Relaxed surfaces of AlSiTe (R-3m)

Miller indices refer to the conventional cell with roughly a = 4.0 Å, c = 36.3 Å. A slab's termination, or an adsorbate's site, needn't be the most stable one. Unless it was free, the lattice is the bulk crystal's, which may come from another functional.

A (0001) slab (2 Al, 2 Si and 2 Te atoms), relaxed in r2SCAN:
6
Lattice="4.0072 0 0 -2.0036 3.4703 0 0 0 22.443" pbc="T T F"
Te 0 0 7.154
Al 2.004 1.157 8.432
Si 2.004 1.157 10.861
Si 0 2.314 11.582
Al 0 2.314 14.011
Te 0 0 15.289
